Relaxed structures: P4/nmm ThOSe(001) on P63/mmc WSe2(0001)

5 cells of ThOSe(001) on 9 of WSe2(0001), with [110] along [1-100]; the film is strained by +4.2% and +0.3% in the plane and −2.0% along its normal. The learned potential PET-MAD placed the film on the substrate, for up to three pairs of terminations. DFT then relaxed up to 6 Å on each side of the interface, with the rest of the substrate held and the rest of the film rigid, and the same atoms of each slab alone.

The interface (40 O, 112 Se, 40 Th and 36 W atoms), relaxed in r2SCAN+rVV10:
228
Lattice="0 5.7146 0 -14.8469 -2.8573 0 0 0 67.2" pbc="T T F"
Se -13.191 -1.912 7.559
Se -14.841 0.946 7.559
Se -11.541 0.946 7.559
Se -8.242 0.946 7.559
Se -4.942 0.946 7.559
Se -1.643 0.946 7.559
Se -9.892 3.803 7.559
Se -6.592 3.803 7.559
Se -3.293 3.803 7.559
W -14.843 -0.959 9.223
W -11.544 -0.959 9.223
W -8.245 -0.959 9.223
W -13.194 1.898 9.223
W -9.894 1.898 9.223
W -6.595 1.898 9.223
W -3.296 1.898 9.223
W -4.945 4.755 9.223
W -1.646 4.755 9.223
Se -13.193 -1.912 10.883
Se -14.843 0.945 10.883
Se -11.544 0.945 10.883
Se -8.245 0.945 10.883
Se -4.945 0.945 10.883
Se -1.646 0.945 10.883
Se -9.894 3.803 10.883
Se -6.595 3.802 10.883
Se -3.296 3.803 10.883
Se -11.548 -0.952 14.199
Se -8.248 -0.952 14.199
Se -4.949 -0.952 14.199
Se -13.197 1.905 14.199
Se -9.898 1.905 14.199
Se -6.599 1.905 14.199
Se -3.299 1.905 14.199
Se 0 1.905 14.199
Se -1.65 4.762 14.199
W -13.197 -1.905 15.866
W -9.898 -1.905 15.866
W -11.548 0.952 15.866
W -8.248 0.952 15.866
W -4.949 0.952 15.866
W -1.65 0.952 15.866
W -6.599 3.81 15.866
W -3.299 3.81 15.866
W 0 3.81 15.866
Se -11.548 -0.952 17.532
Se -8.248 -0.952 17.532
Se -4.949 -0.952 17.532
Se -13.197 1.905 17.532
Se -9.898 1.905 17.532
Se -6.599 1.905 17.532
Se -3.299 1.905 17.532
Se 0 1.905 17.532
Se -1.65 4.762 17.532
Se -13.197 -1.905 20.741
Se -9.898 -1.905 20.741
Se -11.548 0.952 20.741
Se -8.248 0.952 20.741
Se -4.949 0.952 20.741
Se -1.65 0.952 20.741
Se -6.599 3.81 20.741
Se -3.299 3.81 20.741
Se 0 3.81 20.741
W -11.548 -0.952 22.407
W -8.248 -0.952 22.407
W -4.949 -0.952 22.407
W -13.197 1.905 22.407
W -9.898 1.905 22.407
W -6.599 1.905 22.407
W -3.299 1.905 22.407
W 0 1.905 22.407
W -1.65 4.762 22.407
Se -13.197 -1.905 24.074
Se -9.898 -1.905 24.074
Se -11.548 0.952 24.074
Se -8.248 0.952 24.074
Se -4.949 0.952 24.074
Se -1.65 0.952 24.074
Se -6.599 3.81 24.074
Se -3.299 3.81 24.074
Se 0 3.81 24.074
Se -11.552 -0.939 27.314
Se -8.257 -0.936 27.311
Se -4.952 -0.938 27.312
Se -13.201 1.921 27.31
Se -9.909 1.919 27.313
Se -6.605 1.922 27.311
Se -3.307 1.917 27.314
Se -0.007 1.922 27.31
Se -1.66 4.777 27.311
W -13.204 -1.889 28.976
W -9.903 -1.893 28.98
W -11.557 0.964 28.981
W -8.256 0.971 28.975
W -4.958 0.965 28.98
W -1.656 0.967 28.978
W -6.605 3.829 28.974
W -3.305 3.821 28.982
W -0.007 3.83 28.973
Se -11.553 -0.947 30.645
Se -8.252 -0.93 30.641
Se -4.955 -0.942 30.646
Se -13.207 1.924 30.643
Se -9.908 1.913 30.646
Se -6.609 1.93 30.639
Se -3.307 1.909 30.645
Se -0.006 1.932 30.637
Se -1.656 4.777 30.644
Se -6.1 0.537 34.022
Se -0.163 0.531 34.022
Se -12.039 0.556 34.024
Se -9.072 3.403 34.023
Se -3.133 3.418 34.024
Th -12.039 -2.312 35.285
Th -9.072 0.546 35.285
Th -3.132 0.545 35.283
Th -6.101 3.404 35.286
Th -0.163 3.405 35.287
O -13.525 -0.883 36.554
O -10.556 -0.882 36.557
O -7.586 -0.883 36.558
O -4.617 -0.882 36.561
O -13.525 1.975 36.561
O -10.555 1.976 36.559
O -7.586 1.974 36.556
O -4.617 1.975 36.554
O -1.647 1.975 36.553
O -1.647 4.832 36.561
Th -12.04 0.547 37.828
Th -6.101 0.546 37.828
Th -0.163 0.546 37.829
Th -9.071 3.404 37.829
Th -3.132 3.404 37.828
Se -12.04 -2.311 39.016
Se -9.071 0.546 39.016
Se -3.132 0.546 39.016
Se -6.101 3.404 39.016
Se -0.163 3.404 39.016
Se -12.039 0.547 40.937
Se -6.1 0.547 40.937
Se -0.161 0.547 40.937
Se -9.069 3.405 40.937
Se -3.131 3.405 40.937
Th -12.039 -2.311 42.136
Th -9.07 0.546 42.136
Th -3.131 0.546 42.136
Th -6.1 3.403 42.136
Th -0.162 3.403 42.136
O -13.525 -0.881 43.426
O -10.556 -0.881 43.425
O -7.586 -0.881 43.426
O -4.617 -0.881 43.425
O -13.525 1.976 43.425
O -10.556 1.976 43.426
O -7.586 1.976 43.425
O -4.617 1.976 43.426
O -1.647 1.976 43.425
O -1.648 4.833 43.426
Th -12.038 0.548 44.712
Th -6.1 0.548 44.712
Th -0.161 0.548 44.712
Th -9.069 3.405 44.712
Th -3.13 3.405 44.712
Se -12.04 -2.311 45.914
Se -9.071 0.546 45.914
Se -3.132 0.546 45.914
Se -6.101 3.404 45.914
Se -0.163 3.404 45.914
Se -12.039 0.547 47.835
Se -6.1 0.547 47.835
Se -0.161 0.547 47.835
Se -9.069 3.405 47.835
Se -3.131 3.405 47.835
Th -12.039 -2.311 49.035
Th -9.07 0.546 49.035
Th -3.131 0.546 49.035
Th -6.1 3.403 49.035
Th -0.162 3.403 49.035
O -13.525 -0.881 50.324
O -10.556 -0.881 50.323
O -7.586 -0.881 50.324
O -4.617 -0.881 50.323
O -13.525 1.976 50.323
O -10.556 1.976 50.324
O -7.586 1.976 50.323
O -4.617 1.976 50.324
O -1.647 1.976 50.323
O -1.648 4.833 50.324
Th -12.038 0.548 51.61
Th -6.1 0.548 51.61
Th -0.161 0.548 51.61
Th -9.069 3.405 51.61
Th -3.13 3.405 51.61
Se -12.04 -2.311 52.812
Se -9.071 0.546 52.812
Se -3.132 0.546 52.812
Se -6.101 3.404 52.812
Se -0.163 3.404 52.812
Se -12.039 0.547 54.733
Se -6.1 0.547 54.733
Se -0.161 0.547 54.733
Se -9.069 3.405 54.733
Se -3.131 3.405 54.733
Th -12.039 -2.311 55.911
Th -9.07 0.546 55.911
Th -3.131 0.546 55.911
Th -6.1 3.403 55.911
Th -0.162 3.403 55.911
O -13.524 -0.881 57.189
O -10.552 -0.881 57.187
O -7.585 -0.881 57.189
O -4.614 -0.881 57.187
O -13.522 1.976 57.187
O -10.554 1.976 57.189
O -7.583 1.976 57.187
O -4.615 1.976 57.189
O -1.644 1.976 57.187
O -1.646 4.834 57.189
Th -12.039 0.547 58.43
Th -6.101 0.547 58.43
Th -0.162 0.547 58.43
Th -9.07 3.404 58.43
Th -3.131 3.404 58.43
Se -12.043 -2.309 59.687
Se -9.074 0.548 59.687
Se -3.135 0.548 59.687
Se -6.104 3.405 59.687
Se -0.166 3.405 59.687

The strained slab of P4/nmm ThOSe(001) alone (40 O, 40 Se and 40 Th atoms), relaxed in r2SCAN+rVV10:
120
Lattice="0 5.7146 0 -14.8469 -2.8573 0 0 0 40.32" pbc="T T F"
Se -12.041 0.548 7.294
Se -6.103 0.548 7.294
Se -0.164 0.548 7.294
Se -9.072 3.405 7.294
Se -3.133 3.406 7.294
Th -12.041 -2.309 8.572
Th -9.072 0.548 8.572
Th -3.133 0.548 8.572
Th -6.103 3.405 8.572
Th -0.164 3.405 8.572
O -13.526 -0.881 9.842
O -10.557 -0.88 9.842
O -7.587 -0.881 9.842
O -4.618 -0.88 9.842
O -13.526 1.977 9.842
O -10.557 1.976 9.842
O -7.587 1.977 9.842
O -4.618 1.976 9.842
O -1.649 1.977 9.842
O -1.649 4.834 9.842
Th -12.041 0.548 11.116
Th -6.103 0.548 11.116
Th -0.164 0.548 11.116
Th -9.072 3.405 11.116
Th -3.133 3.405 11.116
Se -12.042 -2.309 12.3
Se -9.072 0.548 12.3
Se -3.134 0.548 12.3
Se -6.103 3.405 12.3
Se -0.164 3.405 12.3
Se -12.04 0.549 14.221
Se -6.102 0.549 14.221
Se -0.163 0.549 14.221
Se -9.071 3.406 14.221
Se -3.132 3.406 14.221
Th -12.04 -2.31 15.421
Th -9.071 0.547 15.421
Th -3.132 0.547 15.421
Th -6.102 3.405 15.421
Th -0.163 3.405 15.421
O -13.527 -0.88 16.71
O -10.557 -0.879 16.709
O -7.588 -0.88 16.71
O -4.618 -0.879 16.709
O -13.526 1.978 16.709
O -10.557 1.978 16.71
O -7.588 1.978 16.709
O -4.619 1.978 16.71
O -1.649 1.978 16.709
O -1.649 4.835 16.71
Th -12.04 0.549 17.997
Th -6.101 0.549 17.997
Th -0.162 0.549 17.997
Th -9.07 3.407 17.997
Th -3.132 3.407 17.997
Se -12.042 -2.309 19.198
Se -9.072 0.548 19.198
Se -3.134 0.548 19.198
Se -6.103 3.405 19.198
Se -0.164 3.405 19.198
Se -12.04 0.549 21.119
Se -6.102 0.549 21.119
Se -0.163 0.549 21.119
Se -9.071 3.406 21.119
Se -3.132 3.406 21.119
Th -12.04 -2.31 22.319
Th -9.071 0.547 22.319
Th -3.132 0.547 22.319
Th -6.102 3.405 22.319
Th -0.163 3.405 22.319
O -13.527 -0.88 23.608
O -10.557 -0.879 23.608
O -7.588 -0.88 23.608
O -4.618 -0.879 23.608
O -13.526 1.978 23.608
O -10.557 1.978 23.608
O -7.588 1.978 23.608
O -4.619 1.978 23.608
O -1.649 1.978 23.608
O -1.649 4.835 23.608
Th -12.04 0.549 24.895
Th -6.101 0.549 24.895
Th -0.162 0.549 24.895
Th -9.07 3.407 24.895
Th -3.132 3.407 24.895
Se -12.042 -2.309 26.096
Se -9.072 0.548 26.096
Se -3.134 0.548 26.096
Se -6.103 3.405 26.096
Se -0.164 3.405 26.096
Se -12.04 0.549 28.018
Se -6.102 0.549 28.018
Se -0.163 0.549 28.018
Se -9.071 3.406 28.018
Se -3.132 3.406 28.018
Th -12.041 -2.31 29.195
Th -9.071 0.548 29.195
Th -3.132 0.548 29.195
Th -6.102 3.405 29.195
Th -0.163 3.405 29.195
O -13.525 -0.879 30.473
O -10.554 -0.88 30.471
O -7.586 -0.879 30.473
O -4.615 -0.88 30.471
O -13.523 1.977 30.471
O -10.556 1.978 30.473
O -7.584 1.977 30.471
O -4.617 1.978 30.473
O -1.646 1.977 30.471
O -1.647 4.835 30.473
Th -12.041 0.548 31.714
Th -6.102 0.548 31.714
Th -0.163 0.548 31.714
Th -9.072 3.405 31.714
Th -3.133 3.405 31.714
Se -12.045 -2.308 32.971
Se -9.075 0.55 32.971
Se -3.137 0.55 32.971
Se -6.106 3.407 32.971
Se -0.167 3.407 32.971
